Relaxed structures: Ga3Zr on amorphous SiO2

The learned potential PET-MAD made the oxide and the electrode by melting and quenching. DFT then relaxed the atoms toward forces of 0.1 eV/Å.

A periodic stack of oxide and electrode (Ga45O68Si34Zr15), relaxed in r2SCAN:
162
Lattice="10.5 0 0 0 10.5 0 0 0 24.8182" pbc="T T T"
Si 7.066 10.005 0.003
Si 6.946 4.785 0.296
Si 4.184 5.909 0.419
O 9.327 2.544 0.503
O 3.335 4.567 0.809
O 5.702 5.62 0.836
Si 4.393 0.21 0.936
Si 0.706 7.067 0.927
O 5.744 9.775 0.915
O 0.988 5.477 1.032
O 9.588 7.23 0.976
O 8.338 9.931 0.981
O 3.746 7.222 1.222
O 1.274 2.8 1.277
O 3.11 9.79 1.257
O 8.123 4.947 1.401
Si 1.926 4.28 1.56
Si 10.29 2.301 1.785
Si 8.755 6.3 2.013
O 4.486 1.372 2.074
O 1.458 7.926 2.099
Si 3.022 8.392 2.051
O 10.153 0.74 2.309
Si 8.658 0.041 2.443
O 7.705 1.318 2.682
O 7.558 7.146 2.684
O 9.819 3.289 2.969
O 9.888 6.012 3.118
O 2.03 4.314 3.174
O 6.008 3.175 3.418
O 3.807 8.72 3.45
Si 4.811 2.009 3.548
O 8.309 9.459 3.621
O 3.779 6.229 3.879
Si 7.115 2.065 3.989
Si 7.657 8.004 4.055
O 3.44 2.417 4.303
O 5.846 1.094 4.487
Si 4.48 7.629 4.467
Si 9.8 3.303 4.592
Si 2.231 3.474 4.552
O 6.092 7.931 4.614
Si 10.014 6.248 4.706
O 8.394 2.491 4.921
O 0.814 2.751 4.974
O 1.072 6.664 5.026
O 8.796 7.313 5.04
Si 2.658 6.203 5.143
O 9.681 4.763 5.292
O 2.618 4.642 5.63
O 3.561 7.423 5.856
Ga 6.343 2.856 7.551
Ga 7.299 0.677 8.206
Ga 5.588 9.191 8.152
Ga 6.658 6.966 8.459
Ga 4.143 3.136 8.593
Ga 7.755 4.723 8.6
Ga 8.895 8.961 8.57
Ga 3.057 9.738 8.82
Ga 2.196 4.918 8.942
Ga 9.596 1.485 9.027
Ga 10.211 4.036 9.021
Ga 9.869 6.77 9.552
Ga 2.387 7.409 9.551
Ga 4.708 5.728 9.703
Ga 0.531 9.885 9.671
Ga 2.238 1.434 9.85
Zr 5.089 0.771 10.283
Ga 6.437 3.289 10.324
Ga 6.99 9.039 10.416
Ga 4.405 8.595 10.983
Ga 7.847 1.005 11.118
Ga 1.02 4.622 11.279
Zr 3.482 3.416 11.354
Zr 8.708 4.736 11.637
Zr 0.021 1.944 11.725
Ga 0.789 7.186 11.967
Zr 9.396 9.13 12.008
Ga 5.893 5.126 12.233
Zr 2.252 10.029 12.153
Ga 7.379 7.181 12.336
Zr 3.344 6.433 12.377
Ga 4.232 1.237 12.9
Zr 6.56 2.534 13.144
Zr 6.14 9.744 13.055
Ga 8.429 0.598 13.744
Ga 9.45 6.544 13.691
Ga 1.927 2.09 13.758
Ga 0.303 0.021 14.018
Ga 9.258 3.142 14.046
Ga 4.218 4.045 13.965
Zr 1.169 4.761 14.003
Ga 5.643 7.068 14.182
Ga 3.709 8.658 14.165
Zr 1.109 8.016 14.792
Zr 7.31 4.958 14.94
Ga 3.262 6.192 15.226
Zr 8.027 8.38 15.162
Zr 3.661 0.551 15.479
Ga 6.813 0.839 15.911
Ga 5.358 2.875 16.022
Ga 9.87 6.377 16.267
Ga 2.399 2.943 16.378
Ga 5.489 9.178 16.395
Ga 1.048 0.22 16.519
Ga 9.284 1.443 16.464
Ga 10.163 3.844 16.463
Ga 6.218 6.795 16.746
Ga 2.991 8.398 16.969
Ga 4.552 4.975 17.233
Zr 1.804 5.646 17.47
O 7.876 9.761 19.066
O 9.749 1.116 19.335
O 2.152 1.422 19.479
O 7.051 6.932 19.523
O 4.793 2.163 19.723
O 7.336 1.956 19.765
O 1.718 5.448 19.843
Si 8.287 0.654 19.901
Si 7.416 8.454 19.961
Si 0.625 1.523 20.077
O 6.213 4.402 20.183
Si 6.115 2.787 20.435
Si 3.42 1.778 20.464
O 0.448 3.094 20.579
Si 6.847 5.798 20.736
Si 1.659 4.1 20.934
O 6.355 9.153 21.035
O 2.966 3.196 21.161
Si 1.964 6.464 21.203
O 3.481 6.945 21.19
O 8.563 8.288 21.152
O 0.698 0.445 21.255
O 8.293 5.362 21.361
O 8.275 0.306 21.52
O 3.727 0.622 21.56
O 1.033 7.706 21.608
O 5.916 6.579 21.83
Si 7.681 9.366 22.038
O 5.956 2.537 22.054
O 1.629 5.172 22.165
Si 4.53 7.217 22.406
Si 0.654 0.21 22.825
O 4.347 8.799 22.845
O 8.335 2.584 22.888
Si 8.871 5.457 22.879
Si 3.638 10.277 22.943
Si 0.233 7.922 23.024
O 9.556 6.87 23.092
O 10.163 9.453 23.139
O 2.071 10.13 23.298
O 0.296 1.664 23.437
Si 6.83 2.344 23.403
O 9.96 4.331 23.378
O 7.354 8.998 23.569
O 4.112 6.278 23.66
Si 9.667 2.779 23.759
O 7.543 5.446 23.779
O 6.844 0.883 24.04
O 4.208 0.67 24.194
O 1.199 7.618 24.296
O 6.448 3.314 24.649

A periodic stack of oxide and electrode (Ga45O68Si34Zr15), relaxed in r2SCAN:
162
Lattice="10.5 0 0 0 10.5 0 0 0 26.7336" pbc="T T T"
O 6.908 7.088 0.191
O 5.322 4.962 0.478
Si 3.54 8.087 0.568
Si 5.202 3.4 0.875
O 6.721 2.841 0.975
O 9.396 3.528 0.969
Si 0.273 4.407 1.077
Si 5.904 6.303 1.177
O 7.26 9.545 1.215
O 1.605 3.544 1.409
O 4.66 7.302 1.432
O 2.83 9.143 1.544
Si 8.152 2.814 1.754
O 8.551 1.265 1.955
O 2.479 1.199 2.064
O 4.227 3.253 2.167
O 0.018 5.469 2.269
Si 2.671 2.774 2.352
Si 8.022 10.31 2.419
O 6.75 5.885 2.491
Si 2.586 10.221 2.708
O 9.264 9.368 2.808
O 7.852 3.552 3.171
O 1.246 9.81 3.482
O 7.033 0.018 3.678
Si 7.396 5.018 3.706
Si 10.328 5.912 3.812
O 3.774 10.269 3.805
O 2.365 3.116 3.896
O 0.188 7.465 3.936
Si 10.41 9.032 3.889
O 8.77 5.696 4.257
O 4.831 7.158 4.441
O 0.913 5.151 4.742
O 6.221 4.884 4.833
O 0.065 1.532 4.911
Si 2.139 4.168 5.101
Si 4.937 5.758 5.324
Si 6.773 10.488 5.276
Si 3.896 0.039 5.4
O 3.55 4.925 5.397
O 9.915 9.502 5.36
O 5.364 0.749 5.607
O 6.551 8.924 5.72
Si 5.179 8.047 5.804
Si 9.678 0.514 5.895
O 2.62 0.856 5.943
O 8.065 0.682 6.012
Si 1.228 1.681 6.11
O 3.984 9.09 6.149
O 1.651 3.228 6.345
O 5.257 6.656 6.696
O 0.179 0.914 7.161
Ga 4.625 2.059 9.158
Ga 7.074 2.772 9.173
Ga 3.346 4.334 9.424
Ga 2.13 2.151 9.85
Ga 1.987 8.906 9.997
Ga 7.239 5.187 10.149
Ga 1.94 6.237 10.054
Ga 4.918 6.242 10.12
Ga 10.16 2.937 10.241
Ga 9.882 5.375 10.218
Ga 8.436 0.937 10.28
Ga 4.51 8.924 10.283
Ga 9.156 8.922 10.611
Ga 6.856 8.079 10.684
Zr 0.485 0.415 11.226
Ga 5.204 3.686 11.348
Ga 6.01 1.005 11.376
Ga 3.36 0.925 11.777
Ga 3.433 6.996 12.18
Zr 0.405 7.213 12.202
Zr 7.853 2.973 12.429
Zr 2.513 4.165 12.383
Ga 8.435 5.763 12.353
Ga 2.162 9.241 12.83
Ga 10.308 4.212 13.005
Zr 5.324 9.284 13.245
Zr 5.754 5.643 13.287
Ga 7.826 7.971 13.338
Ga 9.535 10.174 13.387
Ga 1.56 1.558 13.661
Zr 4.716 2.279 13.88
Ga 7.144 0.819 14.476
Ga 1.142 5.65 14.708
Ga 0.549 8.322 14.831
Ga 3.219 10.414 14.782
Ga 7.006 3.661 14.921
Ga 3.617 4.646 14.895
Zr 3.324 7.478 14.922
Zr 9.706 2.181 15.053
Zr 8.824 5.815 15.139
Ga 6.222 7.447 15.454
Zr 8.512 9.148 15.839
Zr 2.457 2.319 16.107
Zr 5.31 10.002 16.441
Ga 0.393 0.045 16.569
Ga 5.372 2.277 16.571
Ga 0.356 4.238 16.745
Zr 5.565 5.079 16.867
Ga 8.013 1.143 17.039
Ga 8.322 3.838 17.205
Zr 0.56 7.312 17.32
Ga 2.568 9.482 17.319
Ga 2.684 5.422 17.371
Ga 8.054 6.719 17.55
Ga 4.234 7.569 17.603
Ga 3.908 0.976 18.394
Ga 6.498 8.331 18.419
Ga 3.975 3.447 18.561
Ga 6.625 2.949 18.864
Ga 6.506 0.428 18.993
O 0.197 7.377 19.598
O 0.931 1.948 20.3
O 0.425 4.728 20.475
O 1.755 9.732 20.634
Si 0.699 8.489 20.792
Si 10.444 6.214 20.858
Si 0.323 3.228 21.134
Si 1.612 0.779 21.245
O 9.808 9.147 21.287
O 9.274 2.91 21.384
O 8.939 6.177 21.458
O 0.933 7.176 21.788
O 2.933 1.522 21.859
O 6.709 2.697 22.016
O 3.781 6.837 22.178
O 8.4 0.532 22.289
Si 8.219 2.117 22.302
O 6.593 7.297 22.267
O 0.571 0.567 22.492
O 1.158 3.314 22.534
Si 9.726 10.164 22.545
O 3.583 4.21 22.563
Si 7.883 6.393 22.693
Si 2.698 2.857 22.806
Si 5.131 7.369 22.978
O 7.225 5.025 23.208
Si 3.55 5.649 23.331
Si 6.833 3.504 23.465
O 4.908 8.861 23.537
O 8.219 2.696 23.855
O 8.674 7.039 23.937
O 9.711 9.431 23.956
O 4.911 6.179 24.125
O 3.049 2.389 24.309
O 5.577 3.225 24.401
O 2.323 5.642 24.388
O 4.964 0.64 24.781
Si 9.611 8.052 24.778
Si 4.5 2.158 24.987
O 0.564 7.423 24.999
Si 5.162 9.559 24.973
O 6.683 9.26 25.417
Si 1.508 6.292 25.648
O 4.166 8.935 26.073
O 8.998 8.412 26.227
O 0.599 5.185 26.417
O 4.386 2.518 26.537
O 2.502 6.997 26.709
Si 7.456 8.584 26.666

A periodic stack of oxide and electrode (Ga45O68Si34Zr15), relaxed in r2SCAN:
162
Lattice="10.5 0 0 0 10.5 0 0 0 27.5831" pbc="T T T"
O 4.553 1.445 0.101
O 7.463 8.236 0.729
Si 8.865 7.424 0.838
Si 5.996 8.811 1.037
O 2.487 0.186 1.094
O 9.824 8.515 1.503
Si 5.125 1.268 1.598
O 9.102 6.074 1.736
O 5.888 10.34 1.669
O 5.761 2.703 2.136
O 5.477 7.713 2.085
O 0.274 0.209 2.227
O 1.245 5.927 2.343
O 3.458 4.305 2.427
Si 1.843 0.565 2.566
O 3.836 1.542 2.671
Si 9.802 9.556 2.713
Si 10.207 5.541 2.821
Si 4.382 3.096 2.996
O 10.162 3.933 3.016
Si 2.607 5.523 3.145
O 8.343 10.15 3.194
O 1.434 2.009 3.268
O 3.631 6.733 3.462
Si 5.144 7.286 3.576
O 2.416 9.974 3.656
Si 0.1 2.675 3.952
O 10.403 8.833 4.026
O 9.222 1.853 4.22
O 6.124 6.205 4.338
O 9.819 6.178 4.258
Si 8.257 0.584 4.548
O 4.615 3.387 4.545
O 5.378 8.6 4.503
O 2.072 5.083 4.58
O 6.705 0.985 4.939
Si 2.685 9.966 5.259
O 3.831 0.645 5.401
O 0.662 3.072 5.434
Si 10.288 9.241 5.585
O 8.997 10.236 5.747
Si 5.377 0.869 5.939
Si 1.533 4.352 5.9
Si 6.486 6.032 5.93
Si 9.702 6.308 5.864
O 3.401 8.688 6.028
O 1.197 10.001 5.966
Si 5.031 8.633 6.096
Si 4.537 3.613 6.156
O 8.095 5.97 6.186
O 10.009 7.836 6.355
O 5.623 4.781 6.487
O 0.384 5.367 6.535
O 2.985 3.933 6.605
O 5.662 9.976 6.749
O 5.192 2.25 6.777
O 5.751 7.309 6.773
Ga 0.816 3.07 9.21
Ga 2.649 6.263 9.353
Zr 5.33 6.881 9.368
Ga 2.775 1.662 9.653
Ga 8.051 6.141 9.697
Ga 1.045 9.899 9.651
Ga 7.074 1.811 9.808
Ga 0.138 5.82 9.824
Ga 3.457 9.03 9.813
Ga 6.368 4.226 9.863
Ga 5.81 10.003 10.031
Ga 9.684 0.96 10.081
Ga 3.875 4.105 10.08
Zr 9.089 3.645 10.652
Ga 7.287 8.098 11.097
Ga 9.64 9.003 11.118
Zr 4.684 1.583 11.588
Zr 1.536 7.8 11.723
Ga 3.943 6.298 11.761
Ga 0.888 2.148 11.91
Ga 2.481 10.459 11.991
Zr 7.678 0.351 12.137
Zr 1.538 4.785 12.086
Ga 9.485 5.924 12.343
Ga 7.003 2.978 12.361
Zr 4.947 8.737 12.472
Zr 6.7 5.655 12.605
Ga 4.241 4.009 12.839
Zr 0.179 10.386 13.441
Zr 9.435 3.106 13.767
Zr 8.434 8.295 13.838
Ga 3.956 0.383 14.063
Ga 0.568 7.271 14.23
Ga 2.696 8.723 14.167
Zr 2.358 2.624 14.404
Zr 3.347 6.053 14.459
Ga 6.228 10.022 14.582
Zr 5.638 2.519 14.711
Ga 8.393 0.736 14.781
Ga 5.809 7.393 14.818
Ga 8.573 5.603 14.904
Ga 0.761 4.85 14.999
Ga 6.135 4.952 15.836
Ga 2.187 0.066 16.04
Ga 0.123 1.825 16.116
Ga 10.172 9.489 16.122
Ga 3.772 4.026 16.497
Ga 7.941 2.773 16.554
Ga 7.605 8.792 16.709
Ga 2.247 8.045 16.802
Zr 10.019 6.891 16.877
Ga 6.358 0.713 17.027
Ga 3.884 1.494 17.275
Ga 4.484 6.707 17.265
Ga 1.775 5.328 17.527
Ga 7.058 6.469 17.768
Ga 8.81 0.42 17.881
Ga 8.998 4.625 17.879
Ga 1.884 2.69 18.176
Ga 9.791 2.45 18.939
O 8.888 8.7 20.124
O 1.219 7.838 20.623
O 6.816 7.19 20.931
Si 10.319 8.578 20.995
O 4.039 7.683 21.148
O 0.258 10.12 21.181
O 2.478 5.652 21.323
Si 8.001 8.193 21.446
Si 2.474 7.261 21.496
O 5.049 5.268 21.602
Si 5.385 6.87 21.668
O 0.823 1.998 22.082
Si 3.595 4.882 22.231
O 9.459 7.789 22.184
O 3.083 3.358 22.298
Si 0.335 0.519 22.496
O 7.253 9.135 22.567
Si 1.649 3.044 23
O 2.208 7.587 23.079
O 5.627 7.274 23.226
O 0.769 4.384 23.325
O 9.477 0.451 23.443
O 3.606 5.504 23.743
O 1.229 10.277 23.676
Si 6.527 8.454 23.879
O 1.934 2.348 24.425
Si 2.776 6.757 24.376
O 9.644 6.069 24.633
Si 10.406 10.313 24.671
Si 0.41 5.059 24.778
O 5.533 9.399 24.754
O 7.649 7.81 24.855
O 10.01 8.847 25.199
O 1.609 6.051 25.253
Si 9.15 7.455 25.348
O 3.581 7.738 25.367
O 0.07 0.987 25.793
Si 1.034 2.321 25.77
O 0.262 3.771 25.809
Si 4.376 9.055 25.866
O 3.312 10.265 26.136
O 9.232 7.058 26.908
O 2.1 2.09 26.956
Si 3.075 0.852 27.328
O 5.109 8.759 27.279
